Relaxed crystal structures

MgPt5Ge (P4/mmm), relaxed in r2SCAN:
{"group": "P4/mmm", "cell": {"a": 3.93, "c": 7.179}, "sites": [["Mg", "1a", 0, 0, 0], ["Pt", "1c", 0.5, 0.5, 0], ["Pt", "4i", 0, 0.5, 0.2798], ["Ge", "1d", 0.5, 0.5, 0.5]]}

TiPt5Ga (P4/mmm), relaxed in r2SCAN:
{"group": "P4/mmm", "cell": {"a": 3.937, "c": 7.083}, "sites": [["Ti", "1a", 0, 0, 0], ["Pt", "1c", 0.5, 0.5, 0], ["Pt", "4i", 0, 0.5, 0.2721], ["Ga", "1d", 0.5, 0.5, 0.5]]}

Pt5GaSi (P4/mmm), relaxed in r2SCAN:
{"group": "P4/mmm", "cell": {"a": 3.909, "c": 6.958}, "sites": [["Ga", "1a", 0, 0, 0], ["Pt", "1c", 0.5, 0.5, 0], ["Pt", "4i", 0, 0.5, 0.2887], ["Si", "1d", 0.5, 0.5, 0.5]]}

ErPt5Si (P4/mmm), relaxed in r2SCAN:
{"group": "P4/mmm", "cell": {"a": 3.992, "c": 7.139}, "sites": [["Er", "1a", 0, 0, 0], ["Pt", "1c", 0.5, 0.5, 0], ["Pt", "4i", 0, 0.5, 0.2975], ["Si", "1d", 0.5, 0.5, 0.5]]}
